Relaxed structures from a DFT study of Ru(acac)2 adsorbed on Ru(10-11)

They can include metastable forms and reference structures, such as a clean host or a free molecule. Learned potentials proposed many of the starting structures, and made any amorphous part.

A slab (C10H14O4Ru97), relaxed in rev-vdW-DF2 with the first 48 atoms held:
125
Lattice="12.7002 0 0 -2.2867 12.4927 0 0 0 25" pbc="T T F"
Ru -0.196 1.928 6
Ru 6.154 1.928 6
Ru 1.54 4.01 6
Ru 7.89 4.01 6
Ru 3.275 6.092 6
Ru 9.625 6.092 6
Ru -1.339 8.174 6
Ru 5.011 8.174 6
Ru 0.396 10.256 6
Ru 6.746 10.256 6
Ru 2.132 12.338 6
Ru 8.482 12.338 6
Ru 2.401 1.528 6.343
Ru 8.751 1.528 6.343
Ru 4.136 3.61 6.343
Ru 10.486 3.61 6.343
Ru -0.478 5.692 6.343
Ru 5.872 5.692 6.343
Ru 1.257 7.774 6.343
Ru 7.607 7.774 6.343
Ru 2.993 9.856 6.343
Ru 9.343 9.856 6.343
Ru -1.622 11.938 6.343
Ru 4.728 11.938 6.343
Ru 4.419 1.61 8.058
Ru 10.769 1.61 8.058
Ru -0.196 3.692 8.058
Ru 6.154 3.692 8.058
Ru 1.54 5.774 8.058
Ru 7.89 5.774 8.058
Ru 3.275 7.856 8.058
Ru 9.625 7.856 8.058
Ru -1.339 9.939 8.058
Ru 5.011 9.939 8.058
Ru 0.396 12.021 8.058
Ru 6.746 12.021 8.058
Ru 0.665 1.21 8.401
Ru 7.015 1.21 8.401
Ru 2.401 3.292 8.401
Ru 8.751 3.292 8.401
Ru 4.136 5.374 8.401
Ru 10.486 5.374 8.401
Ru -0.478 7.456 8.401
Ru 5.872 7.456 8.401
Ru 1.257 9.539 8.401
Ru 7.607 9.539 8.401
Ru 2.993 11.621 8.401
Ru 9.343 11.621 8.401
Ru 2.701 1.307 10.118
Ru 9.009 1.308 10.148
Ru 10.765 3.372 10.146
Ru -0.217 5.47 10.149
Ru 6.144 5.456 10.147
Ru 1.527 7.55 10.147
Ru 7.879 7.544 10.149
Ru 4.998 11.712 10.144
Ru 4.411 3.372 10.177
Ru 3.265 9.624 10.15
Ru 9.62 9.635 10.159
Ru -1.356 11.689 10.154
Ru 0.666 3 10.448
Ru 5.263 0.897 10.486
Ru 11.61 0.886 10.478
Ru 6.984 2.978 10.498
Ru 2.397 5.053 10.483
Ru 8.748 5.053 10.479
Ru 4.132 7.145 10.473
Ru 10.468 7.16 10.487
Ru -0.491 9.233 10.491
Ru 5.861 9.227 10.477
Ru 1.231 11.315 10.497
Ru 7.609 11.329 10.492
Ru 0.989 1.005 11.994
Ru 7.327 0.951 12.148
Ru 2.681 3.032 12.134
Ru 9.051 3.041 12.133
Ru 10.797 5.096 12.141
Ru 4.451 5.152 12.13
Ru -0.172 7.201 12.145
Ru 6.179 7.208 12.141
Ru 1.558 9.285 12.147
Ru 7.891 9.274 12.134
Ru 3.307 11.342 12.123
Ru 9.671 11.357 12.237
Ru 0.654 4.773 12.408
Ru 7.028 4.77 12.419
Ru 2.398 6.834 12.416
Ru 8.739 6.817 12.419
Ru 10.475 8.848 12.436
Ru 4.129 8.901 12.43
Ru 5.859 10.977 12.416
Ru 3.568 0.511 12.485
Ru 9.855 0.572 12.458
Ru -0.441 10.977 12.482
Ru 11.676 2.649 12.581
Ru 5.325 2.661 12.641
Ru 1.886 1.349 14.31
C 10.321 11.449 14.327
C 9.195 12.378 14.271
C 11.487 1.354 14.43
O -0.036 2.054 14.41
O -1.039 11.849 14.363
O 3.837 0.753 14.536
C 4.944 1.598 14.588
H 8.298 11.933 14.721
C 4.797 3.02 14.797
O 2.395 3.241 14.81
H 10.816 9.388 14.834
H 4.021 12.426 14.773
C 3.574 3.73 14.994
H 9.102 9.838 15.132
H 7.005 1.515 15.232
H 5.677 3.529 15.199
H 2.756 5.704 15.178
C 10.137 10.201 15.169
C 6.097 0.897 15.263
H 9.515 1.499 15.321
H 4.547 5.631 15.332
H 10.472 3.005 15.387
C 10.525 1.91 15.463
C 3.604 5.117 15.563
H 10.411 10.421 16.217
H 5.83 0.696 16.317
H 10.882 1.64 16.474
H 3.497 5.05 16.66

A slab (C10H14O4Ru97), relaxed in rev-vdW-DF2 with the first 48 atoms held:
125
Lattice="12.7002 0 0 -2.2867 12.4927 0 0 0 25" pbc="T T F"
Ru -0.196 1.928 6
Ru 6.154 1.928 6
Ru 1.54 4.01 6
Ru 7.89 4.01 6
Ru 3.275 6.092 6
Ru 9.625 6.092 6
Ru -1.339 8.174 6
Ru 5.011 8.174 6
Ru 0.396 10.256 6
Ru 6.746 10.256 6
Ru 2.132 12.338 6
Ru 8.482 12.338 6
Ru 2.401 1.528 6.343
Ru 8.751 1.528 6.343
Ru 4.136 3.61 6.343
Ru 10.486 3.61 6.343
Ru -0.478 5.692 6.343
Ru 5.872 5.692 6.343
Ru 1.257 7.774 6.343
Ru 7.607 7.774 6.343
Ru 2.993 9.856 6.343
Ru 9.343 9.856 6.343
Ru -1.622 11.938 6.343
Ru 4.728 11.938 6.343
Ru 4.419 1.61 8.058
Ru 10.769 1.61 8.058
Ru -0.196 3.692 8.058
Ru 6.154 3.692 8.058
Ru 1.54 5.774 8.058
Ru 7.89 5.774 8.058
Ru 3.275 7.856 8.058
Ru 9.625 7.856 8.058
Ru -1.339 9.939 8.058
Ru 5.011 9.939 8.058
Ru 0.396 12.021 8.058
Ru 6.746 12.021 8.058
Ru 0.665 1.21 8.401
Ru 7.015 1.21 8.401
Ru 2.401 3.292 8.401
Ru 8.751 3.292 8.401
Ru 4.136 5.374 8.401
Ru 10.486 5.374 8.401
Ru -0.478 7.456 8.401
Ru 5.872 7.456 8.401
Ru 1.257 9.539 8.401
Ru 7.607 9.539 8.401
Ru 2.993 11.621 8.401
Ru 9.343 11.621 8.401
Ru 2.682 1.302 10.147
Ru 9.022 1.303 10.144
Ru 6.143 5.436 10.118
Ru -0.209 5.467 10.147
Ru 1.523 7.556 10.149
Ru 3.277 9.625 10.146
Ru -1.347 11.713 10.149
Ru 4.991 11.723 10.148
Ru 4.419 3.382 10.177
Ru 10.764 3.384 10.15
Ru 7.901 7.557 10.155
Ru 9.611 9.623 10.159
Ru 4.112 7.132 10.448
Ru 5.27 0.922 10.498
Ru 11.622 0.901 10.478
Ru 0.658 2.977 10.473
Ru 7.007 2.99 10.486
Ru 2.403 5.061 10.483
Ru 8.734 5.08 10.497
Ru 10.473 7.149 10.491
Ru -0.503 9.235 10.486
Ru 5.874 9.241 10.478
Ru 1.26 11.306 10.479
Ru 7.582 11.296 10.492
Ru 6.132 7.175 11.994
Ru 7.326 0.95 12.148
Ru 0.965 0.953 12.141
Ru 2.676 3.023 12.13
Ru 9.081 3.034 12.123
Ru 4.443 5.146 12.135
Ru 10.79 5.124 12.147
Ru -0.172 7.201 12.145
Ru 1.586 9.283 12.141
Ru 3.294 11.371 12.132
Ru 9.655 11.389 12.135
Ru 7.925 9.264 12.237
Ru 3.516 0.557 12.419
Ru 9.9 0.589 12.416
Ru 11.631 2.664 12.43
Ru 0.652 4.739 12.416
Ru 2.365 6.825 12.408
Ru 10.538 8.924 12.436
Ru -0.476 10.997 12.419
Ru 7.082 4.726 12.485
Ru 8.765 6.786 12.482
Ru 5.867 11.024 12.458
Ru 5.284 2.611 12.64
Ru 4.152 8.859 12.582
Ru 5.954 6.228 14.31
C 7.95 8.607 14.327
C 6.831 9.546 14.271
O 7.798 7.217 14.363
O 4.913 7.99 14.41
C 5.388 9.275 14.43
O 6.893 4.418 14.535
C 6.263 3.176 14.588
H 7.107 10.509 14.722
H 8.15 2.139 14.771
C 4.839 3.063 14.797
O 4.186 5.385 14.812
H 10.065 8.492 14.837
C 3.919 4.136 14.995
H 9.313 10.097 15.132
H 6.722 1.163 15.225
H 4.497 2.104 15.198
H 1.825 4.569 15.155
C 9.143 9.014 15.17
C 7.163 2.169 15.26
H 4.888 11.187 15.323
H 2.233 2.828 15.354
H 3.581 9.973 15.387
C 4.667 10.12 15.464
C 2.559 3.856 15.562
H 8.973 8.706 16.219
H 7.311 2.464 16.315
H 4.997 9.817 16.475
H 2.596 4.004 16.656

A slab (C10H14O4Ru97), relaxed in rev-vdW-DF2 with the first 48 atoms held:
125
Lattice="12.7002 0 0 -2.2867 12.4927 0 0 0 25" pbc="T T F"
Ru -0.196 1.928 6
Ru 6.154 1.928 6
Ru 1.54 4.01 6
Ru 7.89 4.01 6
Ru 3.275 6.092 6
Ru 9.625 6.092 6
Ru -1.339 8.174 6
Ru 5.011 8.174 6
Ru 0.396 10.256 6
Ru 6.746 10.256 6
Ru 2.132 12.338 6
Ru 8.482 12.338 6
Ru 2.401 1.528 6.343
Ru 8.751 1.528 6.343
Ru 4.136 3.61 6.343
Ru 10.486 3.61 6.343
Ru -0.478 5.692 6.343
Ru 5.872 5.692 6.343
Ru 1.257 7.774 6.343
Ru 7.607 7.774 6.343
Ru 2.993 9.856 6.343
Ru 9.343 9.856 6.343
Ru -1.622 11.938 6.343
Ru 4.728 11.938 6.343
Ru 4.419 1.61 8.058
Ru 10.769 1.61 8.058
Ru -0.196 3.692 8.058
Ru 6.154 3.692 8.058
Ru 1.54 5.774 8.058
Ru 7.89 5.774 8.058
Ru 3.275 7.856 8.058
Ru 9.625 7.856 8.058
Ru -1.339 9.939 8.058
Ru 5.011 9.939 8.058
Ru 0.396 12.021 8.058
Ru 6.746 12.021 8.058
Ru 0.665 1.21 8.401
Ru 7.015 1.21 8.401
Ru 2.401 3.292 8.401
Ru 8.751 3.292 8.401
Ru 4.136 5.374 8.401
Ru 10.486 5.374 8.401
Ru -0.478 7.456 8.401
Ru 5.872 7.456 8.401
Ru 1.257 9.539 8.401
Ru 7.607 9.539 8.401
Ru 2.993 11.621 8.401
Ru 9.343 11.621 8.401
Ru 2.675 1.29 10.148
Ru 4.407 3.384 10.139
Ru 6.141 5.456 10.147
Ru 1.526 7.557 10.145
Ru 3.268 9.625 10.146
Ru -1.34 11.709 10.143
Ru 4.995 11.72 10.148
Ru 9.034 1.287 10.157
Ru 10.758 3.388 10.171
Ru -0.207 5.459 10.151
Ru 7.882 7.552 10.159
Ru 9.608 9.637 10.151
Ru 5.274 0.899 10.479
Ru 11.603 0.897 10.457
Ru 0.65 2.984 10.463
Ru 7.017 2.978 10.474
Ru 2.373 5.065 10.471
Ru 8.772 5.054 10.525
Ru 4.142 7.137 10.477
Ru 10.488 7.131 10.486
Ru -0.493 9.222 10.482
Ru 5.872 9.213 10.49
Ru 1.252 11.307 10.472
Ru 7.593 11.298 10.49
Ru 0.979 0.948 12.128
Ru 7.3 0.951 12.139
Ru 2.699 3.028 12.127
Ru 4.377 5.102 12.126
Ru -0.165 7.226 12.143
Ru 1.552 9.298 12.143
Ru 3.273 11.372 12.144
Ru 9.649 11.397 12.134
Ru 8.983 3.024 12.185
Ru 6.147 7.181 12.167
Ru 7.898 9.349 12.181
Ru 10.801 5.161 12.271
Ru 3.538 0.58 12.425
Ru 5.241 2.651 12.401
Ru 0.72 4.764 12.409
Ru 2.399 6.853 12.413
Ru 4.111 8.921 12.409
Ru 10.518 8.954 12.405
Ru -0.483 11.003 12.422
Ru 5.824 10.994 12.416
Ru 9.919 0.578 12.531
Ru 11.722 2.645 12.477
Ru 6.942 4.685 12.485
Ru 8.828 6.931 12.507
Ru 8.887 4.899 14.141
O 8.68 2.627 14.184
C 6.6 6.833 14.249
O 10.857 4.569 14.34
C 7.79 7.754 14.274
H 7.47 8.83 14.282
O 6.948 5.445 14.39
C 9.613 1.635 14.458
C 11.574 3.388 14.486
C 11.009 2.062 14.555
H 0.729 4.503 14.722
H 11.672 1.326 15.018
H 4.632 6.494 15.084
C 8.936 7.552 15.14
H 5.152 8.2 15.1
H 9.508 9.642 15.147
H 8.128 0.267 15.227
H 0.818 2.791 15.247
C 0.166 3.673 15.213
C 5.493 7.161 15.233
C 9.119 0.656 15.504
O 9.291 6.386 15.529
H 7.528 12.304 15.618
C 9.678 8.721 15.723
H 10.753 8.505 15.774
H -0.05 4.024 16.238
H 5.865 7.04 16.268
H 9.034 1.172 16.479
H 9.317 8.88 16.754

A slab (C10H14O4Ru97), relaxed in rev-vdW-DF2 with the first 48 atoms held:
125
Lattice="12.7002 0 0 -2.2867 12.4927 0 0 0 25" pbc="T T F"
Ru -0.196 1.928 6
Ru 6.154 1.928 6
Ru 1.54 4.01 6
Ru 7.89 4.01 6
Ru 3.275 6.092 6
Ru 9.625 6.092 6
Ru -1.339 8.174 6
Ru 5.011 8.174 6
Ru 0.396 10.256 6
Ru 6.746 10.256 6
Ru 2.132 12.338 6
Ru 8.482 12.338 6
Ru 2.401 1.528 6.343
Ru 8.751 1.528 6.343
Ru 4.136 3.61 6.343
Ru 10.486 3.61 6.343
Ru -0.478 5.692 6.343
Ru 5.872 5.692 6.343
Ru 1.257 7.774 6.343
Ru 7.607 7.774 6.343
Ru 2.993 9.856 6.343
Ru 9.343 9.856 6.343
Ru -1.622 11.938 6.343
Ru 4.728 11.938 6.343
Ru 4.419 1.61 8.058
Ru 10.769 1.61 8.058
Ru -0.196 3.692 8.058
Ru 6.154 3.692 8.058
Ru 1.54 5.774 8.058
Ru 7.89 5.774 8.058
Ru 3.275 7.856 8.058
Ru 9.625 7.856 8.058
Ru -1.339 9.939 8.058
Ru 5.011 9.939 8.058
Ru 0.396 12.021 8.058
Ru 6.746 12.021 8.058
Ru 0.665 1.21 8.401
Ru 7.015 1.21 8.401
Ru 2.401 3.292 8.401
Ru 8.751 3.292 8.401
Ru 4.136 5.374 8.401
Ru 10.486 5.374 8.401
Ru -0.478 7.456 8.401
Ru 5.872 7.456 8.401
Ru 1.257 9.539 8.401
Ru 7.607 9.539 8.401
Ru 2.993 11.621 8.401
Ru 9.343 11.621 8.401
Ru 2.67 1.294 10.145
Ru 9.022 1.295 10.146
Ru 4.407 3.383 10.146
Ru 10.766 3.385 10.143
Ru 6.141 5.449 10.142
Ru 1.529 7.551 10.143
Ru 4.985 11.718 10.135
Ru -0.205 5.464 10.155
Ru 7.878 7.558 10.171
Ru 3.274 9.627 10.156
Ru 9.604 9.623 10.165
Ru -1.344 11.711 10.155
Ru 5.276 0.898 10.477
Ru 11.621 0.898 10.474
Ru 0.659 2.978 10.476
Ru 7.004 2.997 10.479
Ru 2.391 5.065 10.476
Ru 8.73 5.083 10.489
Ru 4.139 7.149 10.489
Ru 10.445 7.145 10.494
Ru -0.501 9.22 10.478
Ru 5.86 9.244 10.528
Ru 1.252 11.298 10.47
Ru 7.587 11.295 10.495
Ru 0.968 0.953 12.143
Ru 7.315 0.985 12.13
Ru 2.692 3.035 12.137
Ru 9.07 3.035 12.124
Ru 4.407 5.104 12.132
Ru 10.813 5.122 12.136
Ru -0.179 7.206 12.142
Ru 6.146 7.173 12.116
Ru 1.567 9.266 12.127
Ru 3.279 11.373 12.128
Ru 9.677 11.372 12.123
Ru 7.925 9.32 12.219
Ru 3.529 0.577 12.416
Ru 9.898 0.624 12.404
Ru 5.248 2.623 12.412
Ru 11.634 2.669 12.415
Ru 0.667 4.747 12.429
Ru 2.359 6.81 12.419
Ru 10.534 8.914 12.433
Ru -0.462 10.985 12.425
Ru 7.026 4.643 12.534
Ru 8.783 6.8 12.495
Ru 4.139 8.858 12.545
Ru 5.896 11.055 12.571
Ru 6.258 7.811 14.394
O 7.506 9.423 14.365
C 7.019 10.706 14.457
C 7.992 5.406 14.587
O 8.006 6.769 14.555
H 9.053 11.452 14.556
C 6.785 4.628 14.741
O 4.518 8.875 14.701
H 10.151 5.342 14.802
C 4.498 10.195 14.836
C 5.646 11.027 14.77
H 10.083 0.217 14.86
H 6.973 3.59 15.03
H 9.348 3.755 14.963
O 5.091 6.312 15.043
C 8.066 11.646 15.012
C 5.471 5.09 15.083
H 2.362 10.15 15.111
H 5.486 12.042 15.144
C 9.255 4.828 15.183
H 3.074 11.792 15.175
H 4.665 3.096 15.335
C 3.23 10.736 15.438
H 3.468 4.419 15.479
C 4.5 4.12 15.698
H 8.172 11.484 16.101
H 9.217 4.968 16.279
H 3.311 10.654 16.537
H 4.643 4.131 16.794
